Relaxed structures: I4/mcm Mo2B(101) on P42/mnm Ti2N(110)

3 cells of Mo2B(101) on 3 of Ti2N(110), with [10-1] along [1-11]; the film is strained by +4.6% and +0.0% in the plane and −1.4% along its normal. The learned potential PET-MAD placed the film on the substrate, for up to three pairs of terminations. DFT then relaxed up to 6 Å on each side of the interface, with the rest of the substrate held and the rest of the film rigid, and the same atoms of each slab alone.

The interface (21 B, 42 Mo, 24 N and 48 Ti atoms), relaxed in r2SCAN+rVV10:
135
Lattice="3.0236 6.9766 0 -9.0707 0 0 0 0 38.4" pbc="T T F"
N -3.026 6.972 6.795
N -0.002 6.972 6.795
N 3.021 6.972 6.795
Ti -7.559 1.412 7.014
Ti -4.536 1.412 7.014
Ti -1.512 1.412 7.014
N -7.56 3.483 6.997
N -4.537 3.483 6.997
N -1.513 3.483 6.997
Ti -4.535 5.556 7.014
Ti -1.511 5.556 7.014
Ti 1.512 5.556 7.014
Ti -6.047 3.485 8.264
Ti -3.024 3.485 8.264
Ti 0 3.485 8.264
Ti -6.047 6.972 8.955
Ti -3.024 6.972 8.955
Ti 0 6.972 8.955
N -6.048 3.486 10.346
N -3.024 3.486 10.346
N -0.001 3.486 10.346
Ti -7.559 2.065 10.369
Ti -4.536 2.065 10.369
Ti -1.512 2.065 10.369
Ti -4.536 4.904 10.371
Ti -1.512 4.904 10.371
Ti 1.511 4.904 10.371
N -4.535 6.972 10.377
N -1.512 6.972 10.377
N 1.512 6.972 10.377
Ti -6.047 0 11.765
Ti -3.024 0 11.765
Ti 0 0 11.765
Ti -6.047 3.488 12.416
Ti -3.024 3.488 12.416
Ti 0 3.488 12.416
N -6.047 0 13.835
N -3.024 0 13.835
N 0 0 13.835
Ti -7.559 1.419 13.835
Ti -4.535 1.419 13.835
Ti -1.512 1.419 13.835
N -4.535 3.488 13.835
N -1.512 3.488 13.835
N 1.512 3.488 13.835
Ti -4.535 5.558 13.835
Ti -1.512 5.558 13.835
Ti 1.512 5.558 13.835
Ti -3.03 3.521 15.212
Ti 0.004 3.498 15.249
Ti -6.059 3.5 15.253
Ti -6.037 6.944 15.883
Ti -0.024 6.918 15.902
Ti -2.99 6.972 15.932
Ti -1.552 2.041 17.149
N -3.03 3.503 17.2
Ti -7.541 2.068 17.269
Ti -4.53 2.087 17.302
N -0.025 3.401 17.343
N -6.059 3.499 17.317
Ti -4.556 4.961 17.259
N 1.523 6.942 17.29
N -7.513 0.048 17.37
Ti -1.468 4.876 17.376
Ti 1.45 4.855 17.375
N -1.499 6.958 17.409
Ti -2.96 0.023 18.725
Ti -0.004 0.009 18.692
Ti -5.932 0.073 18.955
Ti -3.163 3.708 19.189
Ti -0.274 2.766 19.402
Ti -5.921 3.642 19.369
Mo 0.682 4.646 20.494
Mo -3.727 1.718 20.67
Mo -4.599 5.991 20.656
B 0.325 1.031 20.789
B -0.787 6.408 20.786
B -4.439 3.831 21.066
Mo -6.938 2.138 21.153
Mo -2.079 4.642 21.242
Mo 1.531 6.953 21.216
Mo -5.314 0.218 22.304
Mo -1.004 2.444 22.259
Mo -6.179 4.739 22.345
B -3.887 5.451 22.737
B -2.884 0.972 22.793
B 1.1 3.357 22.794
Mo -8.068 0.549 22.935
Mo -0.024 5.413 22.943
Mo -4.021 2.956 23.002
Mo -6.336 2.345 24.16
Mo -2.268 4.644 24.152
Mo 1.764 6.955 24.163
B -2.32 2.115 24.305
B 1.643 4.458 24.321
B -3.35 6.818 24.386
Mo -4.106 0.543 24.714
Mo -0.068 2.881 24.715
Mo -5.093 5.169 24.728
Mo -8.002 0.708 25.912
Mo -3.97 3.033 25.912
Mo 0.061 5.359 25.912
B -5.722 1.365 26.202
B -1.691 3.691 26.202
B 2.34 6.016 26.202
Mo -1.729 1.228 26.486
Mo -6.768 3.554 26.486
Mo -2.737 5.88 26.486
Mo -4.019 0.627 27.686
Mo 0.013 2.952 27.686
Mo -5.027 5.278 27.686
B -0.068 0.407 27.897
B -5.107 2.732 27.897
B -1.075 5.058 27.897
Mo -6.867 1.149 28.285
Mo -2.836 3.474 28.285
Mo 1.196 5.8 28.285
Mo -1.609 1.363 29.422
Mo -6.648 3.689 29.422
Mo -2.617 6.014 29.422
B 0.682 2.14 29.831
B -4.357 4.465 29.831
B -0.326 6.791 29.831
Mo -4.528 1.883 30.057
Mo -0.497 4.209 30.057
Mo -5.536 6.534 30.057
Mo -6.777 1.203 31.173
Mo -2.746 3.528 31.173
Mo 1.286 5.854 31.173
B -2.849 0.915 31.342
B 1.182 3.24 31.342
B -3.857 5.566 31.342
Mo -0.643 1.799 31.629
Mo -5.682 4.124 31.629
Mo -1.651 6.45 31.629

The strained slab of I4/mcm Mo2B(101) alone (21 B and 42 Mo atoms), relaxed in r2SCAN+rVV10:
63
Lattice="3.0236 6.9766 0 -9.0707 0 0 0 0 24" pbc="T T F"
Mo -3.599 1.88 6.574
Mo 0.432 4.206 6.574
Mo -4.607 6.532 6.574
B 0.559 1.833 6.833
B -4.48 4.159 6.833
B -0.449 6.484 6.833
Mo -1.249 0.019 7.06
Mo -6.288 2.344 7.06
Mo -2.257 4.67 7.06
Mo -5.291 0.133 8.123
Mo -1.259 2.459 8.123
Mo -6.299 4.784 8.123
B -3.002 0.631 8.374
B 1.029 2.956 8.374
B -4.01 5.282 8.374
Mo -8.009 0.596 8.771
Mo -3.978 2.921 8.771
Mo 0.053 5.247 8.771
Mo -1.291 0.069 9.927
Mo -6.33 2.394 9.927
Mo -2.299 4.72 9.927
B -2.288 2.296 10.274
B 1.743 4.622 10.274
B -3.296 6.947 10.274
Mo -4.051 0.581 10.502
Mo -0.019 2.906 10.502
Mo -5.058 5.232 10.502
Mo -8.002 0.735 11.712
Mo -3.971 3.061 11.712
Mo 0.06 5.386 11.712
B -5.723 1.393 12.002
B -1.692 3.719 12.002
B 2.34 6.044 12.002
Mo -1.73 1.256 12.287
Mo -6.769 3.582 12.287
Mo -2.737 5.907 12.287
Mo -4.019 0.654 13.487
Mo 0.012 2.98 13.487
Mo -5.027 5.305 13.487
B -0.068 0.434 13.697
B -5.107 2.76 13.697
B -1.076 5.085 13.697
Mo -6.867 1.176 14.085
Mo -2.836 3.502 14.085
Mo 1.195 5.827 14.085
Mo -1.61 1.391 15.222
Mo -6.649 3.716 15.222
Mo -2.618 6.042 15.222
B 0.681 2.168 15.631
B -4.358 4.493 15.631
B -0.326 6.819 15.631
Mo -4.529 1.911 15.857
Mo -0.497 4.237 15.857
Mo -5.536 6.562 15.857
Mo -6.778 1.231 16.973
Mo -2.746 3.556 16.973
Mo 1.285 5.882 16.973
B -2.85 0.943 17.142
B 1.182 3.268 17.142
B -3.858 5.594 17.142
Mo -0.644 1.826 17.429
Mo -5.683 4.152 17.429
Mo -1.651 6.478 17.429

The interface (21 B, 42 Mo, 24 N and 48 Ti atoms), relaxed in r2SCAN+rVV10:
135
Lattice="3.0236 6.9766 0 -9.0707 0 0 0 0 38.4" pbc="T T F"
Ti -6.047 6.96 6.537
Ti -3.023 6.96 6.537
Ti 0 6.96 6.537
N -6.047 3.478 7.811
N -3.024 3.478 7.811
N 0 3.478 7.811
N -4.535 6.969 7.827
N -1.512 6.969 7.827
N 1.512 6.969 7.827
Ti -7.559 2.092 7.905
Ti -4.535 2.092 7.905
Ti -1.512 2.092 7.905
Ti -4.534 4.868 7.908
Ti -1.511 4.868 7.908
Ti 1.513 4.868 7.908
Ti -6.047 6.971 9.267
Ti -3.024 6.971 9.267
Ti 0 6.971 9.267
Ti -6.048 3.485 9.938
Ti -3.024 3.485 9.938
Ti 0 3.485 9.938
Ti -7.559 1.411 11.336
Ti -4.535 1.411 11.336
Ti -1.512 1.411 11.336
N -7.559 3.483 11.345
N -4.535 3.483 11.345
N -1.512 3.483 11.345
Ti -4.535 5.558 11.336
Ti -1.512 5.558 11.336
Ti 1.512 5.558 11.336
N -6.047 6.974 11.332
N -3.023 6.974 11.332
N 0 6.974 11.332
Ti -6.047 3.488 12.743
Ti -3.024 3.488 12.743
Ti 0 3.488 12.743
Ti -6.047 0 13.394
Ti -3.024 0 13.394
Ti 0 0 13.394
N -7.568 0.001 14.84
Ti -7.56 2.055 14.766
Ti -4.528 2.054 14.785
Ti -1.514 2.055 14.769
N -6.046 3.483 14.786
N -3.029 3.489 14.791
N -0.001 3.487 14.78
Ti -4.541 4.91 14.811
Ti -1.518 4.905 14.805
Ti 1.511 4.907 14.814
N -1.512 6.964 14.832
N 1.52 6.975 14.843
Ti -6.057 0.007 16.224
Ti -3.013 0.007 16.229
Ti -0.006 0.022 16.299
Ti -6.042 3.441 16.828
Ti -0.02 3.409 16.816
Ti -3.025 3.436 16.854
N -1.559 3.396 18.178
N -7.558 3.489 18.176
N -4.507 3.485 18.206
Ti -4.477 5.579 18.347
Ti 1.449 5.584 18.316
N -3.014 6.947 18.293
N -0.059 6.946 18.344
Ti -4.577 1.364 18.39
Ti -1.537 1.289 18.486
Ti -1.529 5.558 18.489
N -6.012 6.939 18.481
Ti -7.489 1.353 18.573
Ti -0.028 3.366 19.45
Ti -6.039 3.693 19.509
Ti -2.995 3.223 19.701
Mo -6.12 6.726 20.688
B -1.204 1.962 20.953
Mo -5.224 2.046 21.131
Mo -1.089 4.62 21.201
B -2.155 6.659 21.158
Mo -3.009 0.429 21.277
Mo -3.869 5.022 21.397
B -6.08 4.502 21.54
Mo 1.104 2.612 21.637
Mo -6.822 0.469 22.6
Mo -2.702 2.825 22.637
Mo 1.208 5.208 22.615
B -5.578 5.756 22.822
Mo -0.55 1.019 23.102
B -4.447 1.253 23.098
B -0.461 3.605 23.162
Mo -1.581 5.792 23.323
Mo -5.558 3.355 23.357
Mo -2.784 0.396 24.439
Mo -3.867 5.083 24.446
Mo -7.881 2.717 24.474
B -7.952 0.298 24.703
B -3.88 2.505 24.674
B 0.107 4.854 24.666
Mo -5.653 0.935 25.037
Mo 2.429 5.615 24.985
Mo -1.641 3.247 25.054
Mo -0.49 1.105 26.214
Mo -5.529 3.431 26.214
Mo -1.498 5.756 26.214
B -7.282 1.763 26.504
B -3.25 4.088 26.504
B 0.781 6.414 26.504
Mo -3.288 1.626 26.788
Mo 0.743 3.951 26.788
Mo -4.296 6.277 26.788
Mo -5.578 1.024 27.989
Mo -1.546 3.35 27.989
Mo -6.586 5.675 27.989
B -1.627 0.804 28.199
B -6.666 3.13 28.199
B -2.635 5.455 28.199
Mo 0.644 1.546 28.587
Mo -4.395 3.871 28.587
Mo -0.363 6.197 28.587
Mo -3.168 1.76 29.724
Mo 0.863 4.086 29.724
Mo -4.176 6.412 29.724
B -4.909 0.212 30.133
B -0.877 2.537 30.133
B -5.916 4.863 30.133
Mo -6.087 2.281 30.359
Mo -2.056 4.606 30.359
Mo 1.976 6.932 30.359
Mo -8.336 1.6 31.475
Mo -4.305 3.926 31.475
Mo -0.273 6.251 31.475
B -4.408 1.312 31.644
B -0.377 3.638 31.644
B -5.416 5.963 31.644
Mo -2.202 2.196 31.931
Mo 1.829 4.522 31.931
Mo -3.21 6.847 31.931

The interface (21 B, 42 Mo, 24 N and 48 Ti atoms), relaxed in r2SCAN+rVV10:
135
Lattice="3.0236 6.9766 0 -9.0707 0 0 0 0 38.4" pbc="T T F"
Ti -6.051 3.486 6.611
Ti -3.028 3.486 6.611
Ti -0.004 3.486 6.611
Ti -6.048 6.971 7.129
Ti -3.025 6.971 7.129
Ti -0.001 6.971 7.129
N -4.536 6.974 8.439
N -1.513 6.974 8.439
N 1.511 6.974 8.439
Ti -7.558 2.069 8.569
Ti -4.535 2.069 8.569
Ti -1.511 2.069 8.569
N -6.048 3.488 8.597
N -3.024 3.488 8.597
N -0.001 3.488 8.597
Ti -4.536 4.905 8.574
Ti -1.512 4.905 8.574
Ti 1.511 4.905 8.574
Ti -6.048 0.003 9.93
Ti -3.024 0.003 9.93
Ti -0.001 0.003 9.93
Ti -6.048 3.489 10.617
Ti -3.024 3.489 10.617
Ti -0.001 3.489 10.617
N -6.047 0 12.002
N -3.024 0 12.002
N 0 0 12.002
Ti -7.559 1.419 12.002
Ti -4.535 1.419 12.002
Ti -1.512 1.419 12.002
N -4.535 3.488 12.002
N -1.512 3.488 12.002
N 1.512 3.488 12.002
Ti -4.535 5.558 12.002
Ti -1.512 5.558 12.002
Ti 1.512 5.558 12.002
Ti -6.047 3.488 13.421
Ti -3.024 3.488 13.421
Ti 0 3.488 13.421
Ti -6.047 0 14.072
Ti -3.024 0 14.072
Ti 0 0 14.072
N -7.532 0.002 15.476
N -1.532 0.002 15.486
Ti -7.561 2.076 15.485
Ti -4.521 2.073 15.498
Ti -1.512 2.082 15.502
N -6.044 3.489 15.475
N -3.026 3.494 15.505
N 0.001 3.488 15.507
Ti -4.529 4.909 15.451
Ti -1.514 4.901 15.464
Ti 1.498 4.908 15.45
N -1.505 6.972 15.506
Ti -6.04 6.958 16.824
Ti -3.002 6.969 16.927
Ti -0.006 6.952 16.927
Ti -6.072 3.557 17.537
Ti -0.067 3.514 17.623
Ti -2.965 3.616 17.618
Ti -7.571 1.391 18.795
N -4.579 3.64 18.822
N 2.991 6.947 18.814
N -3.026 0.083 18.895
N -7.521 3.444 18.882
Ti -4.549 5.699 18.852
N -5.979 0.117 19.02
Ti -4.493 1.608 18.997
Ti -1.373 1.411 19.07
N -1.549 3.436 19.069
Ti 1.472 5.486 19.072
Ti -1.546 5.52 19.345
Mo 0.932 2.785 20.815
Mo -4.183 4.276 20.836
Mo -3.001 0.173 20.951
Mo -5.99 0.55 21.139
B -4.242 2.042 21.189
Mo -1.855 3.14 21.232
B 0.018 4.89 21.232
B -8.161 0.439 21.252
Mo 2.291 5.436 21.543
Mo -0.801 0.981 22.516
Mo -1.766 5.553 22.507
Mo -5.793 3.085 22.551
B -7.551 1.458 22.709
B 0.522 6.148 22.895
B -3.422 3.943 23.012
Mo -4.542 6.04 23.068
Mo -3.565 1.407 23.207
Mo 0.513 3.718 23.182
Mo -5.877 0.763 24.327
Mo 2.231 5.479 24.333
Mo -1.787 3.108 24.357
B -2.91 5.212 24.535
B -1.84 0.687 24.642
B -6.883 3.024 24.661
Mo 0.449 1.315 24.887
Mo -4.64 3.638 24.934
Mo -0.605 5.973 24.906
Mo -3.507 1.482 26.107
Mo 0.524 3.807 26.107
Mo -4.515 6.133 26.107
B -1.228 2.139 26.397
B -6.267 4.465 26.397
B -2.236 6.79 26.397
Mo -6.305 2.002 26.681
Mo -2.274 4.328 26.681
Mo 1.758 6.653 26.681
Mo 0.476 1.401 27.881
Mo -4.563 3.726 27.881
Mo -0.532 6.052 27.881
B -4.644 1.181 28.092
B -0.612 3.506 28.092
B -5.651 5.832 28.092
Mo -2.372 1.923 28.48
Mo 1.659 4.248 28.48
Mo -3.38 6.574 28.48
Mo -6.185 2.137 29.617
Mo -2.154 4.463 29.617
Mo 1.878 6.788 29.617
B -7.925 0.588 30.026
B -3.894 2.914 30.026
B 0.138 5.239 30.026
Mo -4.065 0.332 30.252
Mo -0.033 2.657 30.252
Mo -5.073 4.983 30.252
Mo -2.282 1.977 31.368
Mo 1.749 4.302 31.368
Mo -3.29 6.628 31.368
B -7.425 1.689 31.537
B -3.394 4.014 31.537
B 0.638 6.34 31.537
Mo -0.18 0.247 31.824
Mo -5.219 2.573 31.824
Mo -1.188 4.898 31.824
